Relaxed point defects in ZnGa3ON3 (Pmn21)

Each is one defect in a periodic cell, named by the atoms that it adds and removes. Nearby atoms may have rearranged, and its site needn't be the most stable one. Unless it was free, the lattice is the bulk crystal's, which may come from another functional.

One O vacancy (Ga36N36O11Zn12, charge +2), relaxed in r2SCAN:
95
Lattice="0 0 -10.3858 9.5665 0 -5.1929 0 -11.0916 0" pbc="T T T"
N 6.367 -5.105 -13.653
N 7.954 -7.851 -13.645
N 9.565 -5.093 -13.638
N 7.97 -2.375 -13.647
O 6.378 -10.528 -13.546
Ga 7.955 -5.959 -12.992
Ga 6.351 -3.279 -12.998
Ga 9.564 -3.247 -12.987
Ga 6.358 -8.706 -12.94
Ga 9.564 -8.402 -12.867
Zn 7.66 -0.68 -12.851
N 3.185 -8.728 -11.035
N 6.371 -8.731 -11.034
N 9.563 -8.734 -11.032
N 1.591 -5.992 -11.04
N 4.784 -5.994 -11.046
N 7.972 -5.995 -11.045
N 3.19 -3.237 -11.047
N 6.378 -3.236 -11.048
O 1.605 -0.556 -10.951
O 4.787 -0.554 -10.951
O 7.966 -0.548 -10.933
Zn 3.202 -10.569 -10.392
Zn 6.348 -10.557 -10.351
Ga 1.602 -7.834 -10.413
Ga 4.776 -7.835 -10.396
Ga 7.939 -7.832 -10.382
Ga 3.191 -5.09 -10.412
Ga 6.372 -5.091 -10.396
Ga 9.565 -5.092 -10.392
Ga 1.597 -2.388 -10.38
Ga 4.782 -2.381 -10.365
Ga 7.973 -2.401 -10.347
N 1.605 -7.847 -8.453
N 3.195 -5.104 -8.459
N 1.59 -2.376 -8.457
O 3.18 -10.524 -8.355
N 4.781 -7.854 -8.445
N 7.966 -7.847 -8.441
N 6.373 -5.097 -8.446
N 9.564 -5.097 -8.444
N 4.78 -2.354 -8.446
N 7.969 -2.368 -8.441
O 6.374 -10.526 -8.343
O 9.562 -10.534 -8.333
Ga 6.373 -8.703 -7.755
Ga 9.564 -8.688 -7.786
Ga 1.61 -5.957 -7.795
Ga 4.788 -6.003 -7.801
Ga 7.969 -5.989 -7.801
Ga 3.213 -3.277 -7.808
Ga 6.373 -3.252 -7.804
Ga 9.564 -3.252 -7.801
Zn 4.82 -0.52 -7.776
Zn 7.943 -0.53 -7.821
Ga 3.202 -8.702 -7.749
Zn 1.898 -0.678 -7.665
N 4.778 -5.994 -5.852
N 0 -3.237 -5.85
N 3.185 -3.238 -5.858
N 6.373 -3.238 -5.852
N 3.19 -8.73 -5.842
N 6.376 -8.729 -5.841
N 9.563 -8.72 -5.838
N 1.591 -5.994 -5.85
N 7.974 -5.993 -5.849
N 9.564 -3.234 -5.849
O 4.774 -0.554 -5.756
O 7.957 -0.558 -5.757
O 1.598 -0.55 -5.744
Zn 9.563 -10.603 -5.57
Zn 0 -10.582 -5.176
Zn 3.212 -10.556 -5.16
Zn 6.358 -10.57 -5.198
Ga 1.621 -7.832 -5.19
Ga 4.785 -7.836 -5.203
Ga 7.959 -7.833 -5.22
Ga 3.191 -5.09 -5.202
Ga 6.373 -5.093 -5.222
Ga 1.593 -2.401 -5.153
Ga 4.78 -2.382 -5.173
Ga 7.966 -2.389 -5.183
N 4.781 -7.854 -3.252
N 1.593 -7.847 -3.25
N 3.187 -5.097 -3.253
N 4.783 -2.356 -3.254
O 3.183 -10.523 -3.152
N 1.592 -2.368 -3.247
Ga 3.188 -8.701 -2.563
Ga 1.594 -5.99 -2.607
Ga 4.775 -6.003 -2.61
Ga 3.19 -3.252 -2.613
Zn 1.616 -0.529 -2.63
Zn 4.735 -0.521 -2.587
Ga -0.001 -5.088 -0.017

One O vacancy (Ga36N36O11Zn12, charge +1, atomic moments summing to 0.5 μB), relaxed in r2SCAN:
95
Lattice="0 0 -10.3858 9.5665 0 -5.1929 0 -11.0916 0" pbc="T T T"
N 7.965 -7.858 -13.642
N 6.381 -5.095 -13.639
N 9.564 -5.095 -13.639
N 7.98 -2.345 -13.64
O 6.405 -10.538 -13.543
Ga 6.367 -8.712 -12.952
Ga 7.973 -5.989 -12.986
Ga 6.372 -3.243 -12.996
Ga 9.564 -3.25 -12.993
Zn 4.782 -0.518 -12.975
Zn 7.937 -0.531 -12.951
Ga 9.565 -8.657 -12.944
N 3.186 -8.732 -11.041
N 6.37 -8.734 -11.039
N 9.563 -8.743 -11.041
N 1.59 -5.995 -11.041
N 4.781 -5.991 -11.042
N 7.973 -5.998 -11.038
N 3.184 -3.237 -11.046
N 6.378 -3.236 -11.045
N 9.565 -3.239 -11.043
O 7.975 -0.549 -10.956
O 4.781 -0.555 -10.95
O 1.587 -0.549 -10.938
Zn 3.194 -10.572 -10.384
Zn 6.366 -10.573 -10.375
Zn 9.565 -10.581 -10.356
Ga 1.602 -7.838 -10.404
Ga 4.778 -7.84 -10.401
Ga 7.956 -7.846 -10.398
Ga 3.186 -5.089 -10.402
Ga 6.376 -5.091 -10.398
Ga 1.592 -2.383 -10.371
Ga 4.781 -2.381 -10.365
Ga 7.971 -2.384 -10.36
O 6.366 -10.537 -8.352
N 1.596 -7.858 -8.449
N 4.778 -7.853 -8.448
N 7.972 -7.855 -8.444
N 3.181 -5.096 -8.447
N 6.374 -5.095 -8.445
N 9.564 -5.095 -8.443
N 4.778 -2.358 -8.447
N 7.969 -2.356 -8.445
N 1.58 -2.347 -8.449
O 3.156 -10.537 -8.349
O 9.564 -10.538 -8.336
Ga 3.195 -8.71 -7.758
Ga 6.373 -8.712 -7.767
Ga 9.565 -8.71 -7.765
Ga 1.59 -5.989 -7.793
Ga 4.782 -5.998 -7.803
Ga 7.969 -5.997 -7.803
Ga 3.191 -3.244 -7.805
Ga 6.375 -3.245 -7.806
Ga 9.564 -3.244 -7.806
Zn 1.627 -0.533 -7.757
Zn 4.78 -0.518 -7.783
Zn 7.955 -0.517 -7.793
N 3.184 -3.238 -5.854
N 6.377 -3.235 -5.851
N 9.563 -3.236 -5.852
N 3.19 -8.734 -5.845
N 6.375 -8.732 -5.85
N 9.563 -8.733 -5.827
N 1.591 -6 -5.845
N 4.782 -5.992 -5.849
N 7.971 -5.995 -5.848
O 1.586 -0.55 -5.763
O 4.778 -0.555 -5.757
O 7.973 -0.549 -5.745
Zn 9.565 -10.589 -5.291
Zn 3.192 -10.574 -5.179
Zn 6.363 -10.572 -5.193
Ga 1.604 -7.847 -5.205
Ga 4.782 -7.841 -5.208
Ga 7.959 -7.839 -5.211
Ga -0.001 -5.092 -5.201
Ga 3.188 -5.091 -5.205
Ga 6.376 -5.089 -5.21
Ga 9.564 -5.09 -5.21
Ga 1.593 -2.384 -5.168
Ga 4.781 -2.38 -5.173
Ga 7.97 -2.382 -5.175
N 1.589 -7.855 -3.252
N 4.783 -7.852 -3.254
N 3.187 -5.096 -3.253
N 1.593 -2.356 -3.253
N 4.783 -2.357 -3.254
O 3.195 -10.535 -3.157
Ga 3.189 -8.711 -2.572
Ga 1.593 -5.997 -2.61
Ga 4.781 -5.997 -2.609
Ga 3.188 -3.246 -2.615
Zn 1.606 -0.517 -2.602

One N vacancy (Ga36N35O12Zn12, charge +3), relaxed in r2SCAN:
95
Lattice="0 0 -10.3858 9.5665 0 -5.1929 0 -11.0916 0" pbc="T T T"
N 7.942 -7.842 -13.646
N 6.376 -5.104 -13.639
N 7.971 -2.368 -13.641
O 9.563 -10.551 -13.512
O 6.377 -10.537 -13.538
Ga 6.364 -8.735 -12.969
Ga 7.972 -5.98 -13.013
Ga 6.372 -3.246 -13.015
Zn 4.786 -0.533 -12.977
Zn 7.942 -0.539 -12.991
N 3.19 -3.235 -11.055
N 6.366 -3.233 -11.063
N 9.565 -3.234 -11.05
N 3.19 -8.751 -11.042
N 6.373 -8.751 -11.045
N 1.598 -5.98 -11.041
N 4.78 -6.001 -11.045
N 7.979 -5.983 -11.049
O 4.78 -0.548 -10.958
O 7.952 -0.544 -10.959
O 1.605 -0.56 -10.94
Zn 3.193 -10.593 -10.364
Zn 6.344 -10.595 -10.356
Ga 1.636 -7.811 -10.448
Ga 4.74 -7.833 -10.392
Ga 3.195 -5.07 -10.398
Ga 6.334 -5.045 -10.398
Ga 1.598 -2.391 -10.361
Ga 4.773 -2.368 -10.371
Ga 7.95 -2.408 -10.372
Ga 7.654 -7.654 -10.271
N 6.376 -5.097 -8.453
N 4.784 -2.361 -8.459
N 7.972 -2.353 -8.462
O 6.375 -10.543 -8.351
N 4.785 -7.857 -8.445
N 7.971 -7.853 -8.424
N 1.623 -7.844 -8.449
N 0.001 -5.103 -8.444
N 3.19 -5.102 -8.448
N 1.594 -2.368 -8.448
O 3.185 -10.537 -8.344
O 9.563 -10.526 -8.322
Ga -0.001 -8.725 -8.288
Ga 3.205 -8.735 -7.774
Ga 6.351 -8.748 -7.753
Ga 1.598 -5.981 -7.819
Ga 4.782 -5.996 -7.804
Ga 7.975 -5.952 -7.787
Ga 0 -3.241 -7.813
Ga 3.196 -3.244 -7.822
Ga 6.373 -3.236 -7.809
Ga 9.565 -3.227 -7.806
Zn 1.617 -0.538 -7.801
Zn 4.776 -0.533 -7.785
Zn 7.919 -0.543 -7.742
N 3.195 -8.751 -5.85
N 1.587 -5.983 -5.856
N 4.787 -5.999 -5.851
N 7.971 -5.976 -5.852
N 3.201 -3.23 -5.87
N 6.378 -3.235 -5.861
N 6.378 -8.75 -5.848
O 1.612 -0.544 -5.768
O 4.785 -0.548 -5.766
O 7.961 -0.56 -5.744
Ga 7.932 -7.806 -5.26
Zn 3.219 -10.596 -5.163
Zn 6.37 -10.593 -5.173
Ga 4.829 -7.833 -5.199
Ga 0 -5.063 -5.19
Ga 6.374 -5.07 -5.204
Ga 3.231 -5.043 -5.207
Ga 1.615 -2.407 -5.181
Ga 4.794 -2.367 -5.178
Ga 7.972 -2.392 -5.168
Ga 1.914 -7.654 -5.079
Zn 0 -11.023 -4.976
N 4.782 -7.857 -3.253
N 0.002 -5.089 -3.254
N 3.189 -5.097 -3.263
N 1.592 -2.354 -3.269
N 4.783 -2.361 -3.265
O 3.188 -10.545 -3.159
N 1.597 -7.854 -3.233
Ga 3.218 -8.75 -2.561
Ga 1.595 -5.953 -2.591
Ga 4.783 -5.996 -2.613
Ga 3.194 -3.235 -2.618
Zn 1.64 -0.542 -2.552
Ga 0 -8.713 -2.55
N 0.002 -3.234 -0.666
N 0 -8.731 -0.605
Zn -0.001 -10.639 -0.062
Ga 0.002 -5.072 -0.012

One N vacancy (Ga36N35O12Zn12, charge +1), relaxed in r2SCAN:
95
Lattice="0 0 -10.3858 9.5665 0 -5.1929 0 -11.0916 0" pbc="T T T"
O 6.369 -10.543 -13.556
N 7.983 -7.866 -13.603
N 6.379 -5.105 -13.639
N 7.971 -2.362 -13.648
O 9.564 -10.535 -13.496
Ga 6.367 -8.731 -12.965
Ga 7.975 -5.995 -13.002
Ga 6.38 -3.249 -13.004
Zn 7.95 -0.529 -12.983
Ga 9.563 -8.731 -12.909
N 3.188 -3.245 -11.052
N 3.186 -8.732 -11.03
N 6.38 -8.747 -11.043
N 1.594 -6.012 -11.035
N 4.792 -5.995 -11.04
N 7.994 -6.012 -11.043
N 6.393 -3.234 -11.047
O 1.581 -0.553 -10.962
O 4.782 -0.561 -10.956
O 7.998 -0.502 -10.955
Zn 9.563 -10.456 -10.452
Zn -0.001 -10.589 -10.353
Zn 3.183 -10.588 -10.391
Zn 6.36 -10.592 -10.37
Ga 1.584 -7.858 -10.385
Ga 4.777 -7.839 -10.394
Ga 7.922 -7.831 -10.389
Ga 3.189 -5.094 -10.401
Ga 6.383 -5.087 -10.396
Ga 1.595 -2.38 -10.375
Ga 4.783 -2.387 -10.369
Ga 7.983 -2.349 -10.369
N 7.985 -7.864 -8.457
N 1.595 -2.362 -8.456
N 4.783 -2.369 -8.452
N 7.974 -2.351 -8.453
O 3.193 -10.543 -8.362
O 9.564 -10.499 -8.44
N 1.583 -7.872 -8.406
N 4.788 -7.858 -8.441
N 0.001 -5.098 -8.447
N 3.188 -5.105 -8.446
N 6.384 -5.103 -8.445
O 6.38 -10.541 -8.349
Ga 3.201 -8.732 -7.772
Ga 6.378 -8.726 -7.763
Ga 1.594 -5.997 -7.811
Ga 4.785 -5.999 -7.802
Ga 7.977 -5.996 -7.797
Ga 0.001 -3.242 -7.814
Ga 3.188 -3.248 -7.812
Ga 6.382 -3.243 -7.813
Zn 1.612 -0.529 -7.791
Zn 4.784 -0.529 -7.791
Zn 7.987 -0.509 -7.799
N 3.188 -8.748 -5.852
N 1.576 -6.013 -5.852
N 0 -3.23 -5.858
N 3.172 -3.235 -5.855
N 6.377 -3.244 -5.859
N 9.565 -8.751 -5.839
N 6.382 -8.733 -5.845
N 4.776 -5.996 -5.848
N 7.974 -6.011 -5.843
O 4.78 -0.561 -5.763
O 7.983 -0.552 -5.768
O 1.565 -0.502 -5.762
Zn 3.201 -10.591 -5.174
Zn 6.38 -10.588 -5.2
Ga 7.979 -7.857 -5.192
Ga 1.648 -7.829 -5.195
Ga 4.791 -7.84 -5.202
Ga 0.002 -5.072 -5.198
Ga 3.187 -5.086 -5.203
Ga 6.379 -5.093 -5.209
Ga 4.782 -2.386 -5.177
Ga 7.971 -2.38 -5.18
Ga 1.584 -2.348 -5.177
N 1.582 -7.861 -3.263
N 3.184 -5.102 -3.253
N 1.592 -2.351 -3.261
N 4.784 -2.369 -3.26
O 3.183 -10.538 -3.154
N 4.78 -7.857 -3.25
N 0.002 -5.095 -3.25
Ga 0.001 -8.72 -2.554
Ga 3.19 -8.723 -2.567
Ga 1.593 -5.995 -2.604
Ga 4.784 -5.999 -2.609
Ga 0 -3.237 -2.616
Ga 3.186 -3.242 -2.62
Zn 1.575 -0.507 -2.609
Zn 4.778 -0.528 -2.599
N 0 -3.243 -0.665
Ga 0.001 -5.091 -0.016

One N vacancy (Ga36N35O12Zn12, charge -1), loosely relaxed in r2SCAN:
95
Lattice="0 0 -10.3858 9.5665 0 -5.1929 0 -11.0916 0" pbc="T T T"
Zn 9.56 -10.544 -15.518
N 7.879 -7.802 -13.728
N 6.359 -5.068 -13.659
O 6.383 -10.542 -13.564
N 9.559 -5.099 -13.639
N 7.975 -2.338 -13.623
O 9.551 -10.461 -13.472
Ga 6.347 -8.712 -12.995
Ga 7.943 -5.983 -13.023
Ga 6.376 -3.227 -12.996
Ga 9.565 -3.249 -12.992
Zn 4.79 -0.514 -12.978
Zn 7.994 -0.492 -12.938
Ga 9.404 -8.626 -12.801
N 6.327 -8.742 -11.08
N 4.778 -5.971 -11.053
N 7.95 -5.956 -11.071
N 3.167 -8.718 -11.009
N 1.585 -6 -11.013
N 3.188 -3.235 -11.038
N 6.399 -3.19 -11.04
O 4.808 -0.552 -10.947
O 1.585 -0.542 -10.919
O 8.116 -0.46 -10.907
Ga 8.011 -7.875 -10.611
Zn 3.206 -10.574 -10.386
Zn 6.428 -10.578 -10.4
Ga 1.552 -7.858 -10.361
Ga 4.77 -7.826 -10.411
Ga 3.176 -5.091 -10.387
Ga 6.373 -5.061 -10.408
Ga 1.591 -2.371 -10.357
Ga 4.784 -2.37 -10.355
Ga 8.016 -2.323 -10.364
N 8.003 -7.876 -8.578
N 4.771 -7.851 -8.468
N 6.368 -5.097 -8.457
O 6.37 -10.555 -8.377
O 3.186 -10.549 -8.367
N 1.525 -7.898 -8.387
N 3.161 -5.119 -8.43
N 1.587 -2.357 -8.441
N 4.77 -2.373 -8.436
N 7.969 -2.355 -8.445
O 9.555 -10.55 -8.31
Ga 7.976 -6.022 -7.866
Ga 3.176 -8.73 -7.769
Ga 6.391 -8.717 -7.843
Ga 1.567 -6.046 -7.772
Ga 4.776 -6.007 -7.81
Ga 3.173 -3.262 -7.797
Ga 6.38 -3.246 -7.81
Ga 9.561 -3.245 -7.804
Zn 1.576 -0.501 -7.783
Zn 4.775 -0.518 -7.784
Zn 7.974 -0.512 -7.773
N 3.281 -8.77 -5.868
N 6.395 -8.741 -5.922
N 9.548 -8.728 -5.86
N 4.787 -5.999 -5.858
N 7.97 -5.985 -5.904
N 6.384 -3.233 -5.854
N 1.557 -6.141 -5.812
N 0.014 -3.256 -5.846
N 3.184 -3.298 -5.843
N 9.562 -3.234 -5.847
O 1.655 -0.606 -5.779
O 4.799 -0.582 -5.759
O 7.987 -0.547 -5.737
Ga 7.957 -7.833 -5.257
Zn 3.207 -10.598 -5.171
Zn 6.381 -10.57 -5.211
Zn 0.243 -10.353 -5.159
Ga 4.819 -7.851 -5.232
Ga 3.158 -5.166 -5.205
Ga 0.004 -5.121 -5.211
Ga 6.379 -5.089 -5.23
Ga 9.557 -5.09 -5.211
Ga 1.608 -2.396 -5.162
Ga 4.774 -2.401 -5.173
Ga 7.972 -2.364 -5.16
Ga 1.594 -8.108 -5.145
N 4.761 -7.845 -3.272
N 0.006 -5.092 -3.256
N 3.176 -5.097 -3.252
N 4.775 -2.358 -3.253
N 1.607 -7.838 -3.191
N 1.593 -2.358 -3.24
O 3.196 -10.536 -3.129
Ga 0.005 -8.721 -2.584
Ga 1.592 -6.002 -2.589
Ga 4.776 -5.994 -2.624
Ga 3.185 -3.249 -2.611
Zn 1.587 -0.51 -2.573
Ga 3.189 -8.71 -2.544

One N vacancy (Ga36N35O12Zn12, charge +2, atomic moments summing to 0.5 μB), relaxed in r2SCAN:
95
Lattice="0 0 -10.3858 9.5665 0 -5.1929 0 -11.0916 0" pbc="T T T"
O 6.373 -10.54 -13.551
N 7.958 -7.852 -13.62
N 6.375 -5.103 -13.641
N 7.971 -2.366 -13.645
O 9.564 -10.537 -13.493
Ga 9.565 -8.715 -13.134
Ga 6.358 -8.734 -12.969
Ga 7.97 -5.981 -13.006
Ga 6.376 -3.247 -13.009
Zn 7.942 -0.536 -12.989
N 3.188 -3.244 -11.055
N 6.381 -3.235 -11.055
N 3.187 -8.739 -11.037
N 6.376 -8.749 -11.047
N 1.594 -6.001 -11.036
N 4.788 -5.997 -11.043
N 7.987 -5.991 -11.047
O 4.778 -0.558 -10.958
O 7.965 -0.527 -10.959
O 1.589 -0.556 -10.948
Zn 3.185 -10.59 -10.383
Zn 6.343 -10.592 -10.363
Ga 1.599 -7.842 -10.416
Ga 4.76 -7.833 -10.393
Ga 3.191 -5.085 -10.401
Ga 6.36 -5.068 -10.394
Ga 1.596 -2.387 -10.371
Ga 4.778 -2.382 -10.372
Ga 7.968 -2.379 -10.367
Zn 9.565 -10.73 -10.322
Ga 7.807 -7.749 -10.339
N 1.594 -2.366 -8.454
N 4.784 -2.366 -8.456
N 7.973 -2.35 -8.454
O 3.19 -10.541 -8.358
O 6.378 -10.541 -8.35
N 1.607 -7.855 -8.427
N 4.789 -7.856 -8.444
N 7.978 -7.857 -8.44
N 0.001 -5.1 -8.446
N 3.191 -5.103 -8.448
N 6.38 -5.1 -8.447
Ga 3.209 -8.735 -7.776
Ga 6.367 -8.735 -7.758
Ga 1.598 -5.984 -7.815
Ga 4.785 -5.997 -7.803
Ga 7.976 -5.976 -7.791
Ga 0 -3.241 -7.813
Ga 3.192 -3.246 -7.818
Ga 6.379 -3.24 -7.811
Zn 1.619 -0.536 -7.799
Zn 4.782 -0.531 -7.79
Zn 7.958 -0.522 -7.77
N 3.19 -8.752 -5.855
N 1.581 -5.991 -5.856
N 0 -3.229 -5.858
N 3.186 -3.236 -5.863
N 6.378 -3.241 -5.86
N 6.377 -8.739 -5.844
N 9.565 -8.744 -5.833
N 4.78 -5.997 -5.85
N 7.972 -6.001 -5.845
O 4.786 -0.558 -5.766
O 7.978 -0.554 -5.754
O 1.597 -0.527 -5.768
Zn 3.219 -10.595 -5.17
Zn 6.378 -10.59 -5.191
Ga 1.757 -7.75 -5.15
Ga 4.804 -7.834 -5.2
Ga 7.966 -7.842 -5.223
Ga 0.001 -5.063 -5.193
Ga 3.208 -5.068 -5.202
Ga 6.377 -5.084 -5.209
Ga 1.6 -2.381 -5.176
Ga 4.788 -2.381 -5.177
Ga 7.972 -2.386 -5.175
N 1.591 -7.855 -3.251
N 4.779 -7.854 -3.253
N 0.001 -5.092 -3.25
N 3.186 -5.1 -3.256
N 1.593 -2.352 -3.263
N 4.783 -2.366 -3.263
O 0 -10.512 -3.19
O 3.186 -10.539 -3.158
Ga 0.002 -8.713 -2.557
Ga 3.202 -8.733 -2.566
Ga 1.594 -5.976 -2.597
Ga 4.783 -5.996 -2.61
Ga 0 -3.231 -2.614
Ga 3.189 -3.239 -2.62
Zn 1.609 -0.523 -2.579
Zn 4.781 -0.531 -2.597
N 0 -3.241 -0.665
Zn 0.001 -10.602 -0.002
Ga 0 -5.084 -0.015

One Zn vacancy (Ga36N36O12Zn11, charge -2), relaxed in r2SCAN:
95
Lattice="0 0 -10.3858 9.5665 0 -5.1929 0 -11.0916 0" pbc="T T T"
N 7.966 -7.846 -13.638
N 6.372 -5.098 -13.628
N 7.967 -2.373 -13.641
O 6.359 -10.535 -13.541
O 9.565 -10.536 -13.354
Ga 6.383 -8.719 -12.962
Ga 9.565 -8.738 -12.98
Ga 7.972 -6.008 -12.996
Ga 6.378 -3.24 -12.998
Zn 4.77 -0.508 -12.968
Zn 8.003 -0.501 -13.045
N 3.196 -8.724 -11.039
N 6.381 -8.728 -11.042
N 9.565 -8.693 -11.039
N 1.607 -5.981 -11.031
N 4.793 -5.998 -11.033
N 7.972 -5.983 -11.039
N 3.204 -3.257 -11.04
N 6.377 -3.236 -11.042
O 1.725 -0.627 -11.003
O 7.962 -0.562 -10.96
O 4.8 -0.545 -10.944
Zn 3.122 -10.576 -10.388
Zn 6.392 -10.577 -10.382
Ga 1.559 -7.878 -10.412
Ga 4.782 -7.855 -10.399
Ga 7.975 -7.841 -10.397
Ga 3.195 -5.093 -10.392
Ga 6.38 -5.084 -10.392
Ga 1.596 -2.351 -10.379
Ga 4.78 -2.362 -10.366
Ga 7.973 -2.364 -10.365
N 7.968 -7.853 -8.45
N 7.974 -2.36 -8.452
O 6.382 -10.535 -8.362
N 4.785 -7.853 -8.443
N 1.598 -7.847 -8.446
N 0 -5.1 -8.441
N 3.195 -5.097 -8.437
N 6.379 -5.096 -8.438
N 1.599 -2.372 -8.45
N 4.785 -2.355 -8.443
O 3.205 -10.534 -8.348
Zn 1.56 -0.502 -7.855
Ga 3.183 -8.718 -7.77
Ga 6.384 -8.722 -7.761
Ga 1.596 -6.007 -7.805
Ga 4.786 -6.004 -7.795
Ga 7.975 -6.013 -7.79
Ga 0.001 -3.241 -7.813
Ga 3.189 -3.24 -7.807
Ga 6.384 -3.236 -7.798
Zn 4.795 -0.506 -7.772
Zn 8.016 -0.503 -7.731
N 9.565 -8.671 -5.867
N 0.001 -3.237 -5.854
N 3.182 -8.727 -5.85
N 6.368 -8.724 -5.846
N 1.597 -5.984 -5.847
N 4.777 -5.998 -5.841
N 7.959 -5.983 -5.841
N 6.363 -3.257 -5.847
N 3.191 -3.237 -5.85
O 1.604 -0.562 -5.769
O 7.842 -0.629 -5.81
O 4.766 -0.544 -5.749
Zn 0 -10.565 -5.247
Zn 3.173 -10.576 -5.189
Zn 6.446 -10.576 -5.197
Ga 4.782 -7.855 -5.206
Ga 8.006 -7.878 -5.218
Ga 1.589 -7.841 -5.204
Ga 0.002 -5.086 -5.202
Ga 3.19 -5.085 -5.201
Ga 6.375 -5.092 -5.199
Ga 1.596 -2.364 -5.172
Ga 4.788 -2.361 -5.173
Ga 7.972 -2.351 -5.183
N 1.598 -7.854 -3.257
N 4.782 -7.853 -3.251
N 1.591 -2.359 -3.259
N 4.779 -2.357 -3.25
O 0 -10.534 -3.223
O 3.184 -10.534 -3.17
N 0.002 -5.102 -3.247
N 3.188 -5.098 -3.247
Ga 3.184 -8.721 -2.569
Ga 1.595 -6.014 -2.594
Ga 4.782 -6.005 -2.602
Ga -0.001 -3.242 -2.61
Ga 3.181 -3.238 -2.606
Ga 0 -8.74 -2.532
Zn 1.554 -0.502 -2.539
N 0.001 -3.247 -0.659
Ga 0 -5.093 -0.016

One Zn vacancy (Ga36N36O12Zn11, charge -1, atomic moments summing to 0.7 μB), loosely relaxed in r2SCAN:
95
Lattice="0 0 -10.3858 9.5665 0 -5.1929 0 -11.0916 0" pbc="T T T"
N 7.969 -7.851 -13.62
N 6.377 -5.1 -13.63
N 7.968 -2.366 -13.646
O 6.361 -10.538 -13.538
Ga 7.973 -5.998 -12.985
Ga 6.38 -3.237 -13.003
Zn 4.773 -0.517 -12.971
Zn 8.011 -0.497 -13.05
Ga 6.378 -8.73 -12.949
N 3.204 -8.74 -11.037
N 6.382 -8.732 -11.032
N 9.565 -8.7 -11.014
N 1.59 -6.004 -11.033
N 4.787 -6.001 -11.032
N 7.97 -5.987 -11.032
N 3.193 -3.259 -11.045
N 6.375 -3.24 -11.048
O 1.699 -0.598 -11
O 7.966 -0.563 -10.964
O 4.802 -0.554 -10.948
Zn 3.143 -10.597 -10.382
Zn 6.392 -10.587 -10.382
Ga 4.79 -7.854 -10.392
Ga 1.65 -7.849 -10.362
Ga 7.968 -7.838 -10.395
Ga 3.194 -5.09 -10.392
Ga 6.377 -5.082 -10.392
Ga 4.779 -2.371 -10.37
Ga 7.972 -2.369 -10.372
Ga 1.592 -2.337 -10.383
N 1.597 -2.366 -8.455
N 7.973 -2.366 -8.459
O 6.38 -10.539 -8.36
O 9.565 -10.544 -8.392
N 1.599 -7.85 -8.429
N 4.784 -7.855 -8.438
N 7.965 -7.854 -8.436
N 0.001 -5.1 -8.439
N 3.191 -5.099 -8.44
N 6.376 -5.1 -8.438
N 4.785 -2.36 -8.449
O 3.204 -10.536 -8.348
O -0.001 -10.514 -8.21
Zn 1.554 -0.497 -7.861
Ga 0.002 -8.735 -7.753
Ga 3.192 -8.729 -7.757
Ga 6.374 -8.733 -7.76
Ga 1.597 -5.997 -7.793
Ga 4.784 -6.003 -7.794
Ga 7.972 -6.001 -7.797
Ga 0.001 -3.234 -7.816
Ga 3.187 -3.236 -7.811
Ga 6.383 -3.238 -7.803
Zn 4.79 -0.516 -7.776
Zn 7.994 -0.523 -7.738
N 6.374 -3.258 -5.851
N 0 -3.239 -5.858
N 3.192 -3.241 -5.855
N 3.183 -8.733 -5.841
N 6.362 -8.74 -5.842
N 1.598 -5.987 -5.84
N 4.783 -6.004 -5.839
N 7.976 -6.002 -5.84
O 1.598 -0.562 -5.773
O 4.763 -0.553 -5.754
O 7.866 -0.598 -5.806
Zn -0.001 -10.582 -5.249
Zn 3.171 -10.587 -5.189
Zn 6.419 -10.597 -5.186
Ga 4.774 -7.856 -5.198
Ga 1.597 -7.838 -5.203
Ga 7.918 -7.848 -5.17
Ga 0.002 -5.082 -5.203
Ga 3.194 -5.084 -5.201
Ga 6.374 -5.089 -5.197
Ga 1.596 -2.369 -5.181
Ga 4.788 -2.371 -5.177
Ga 7.976 -2.337 -5.187
N 1.59 -2.365 -3.267
N 4.778 -2.362 -3.255
O 3.183 -10.538 -3.169
N 1.603 -7.854 -3.245
N 4.786 -7.856 -3.244
N 0.002 -5.104 -3.247
N 3.191 -5.101 -3.247
Ga 0.002 -8.752 -2.639
Ga 3.195 -8.732 -2.57
Ga 1.598 -6.003 -2.604
Ga 4.786 -6.004 -2.601
Ga -0.001 -3.24 -2.614
Ga 3.181 -3.24 -2.612
Zn 1.571 -0.523 -2.545
N 0 -8.526 -0.72
N 0 -3.242 -0.663
Ga 0.001 -5.076 -0.007
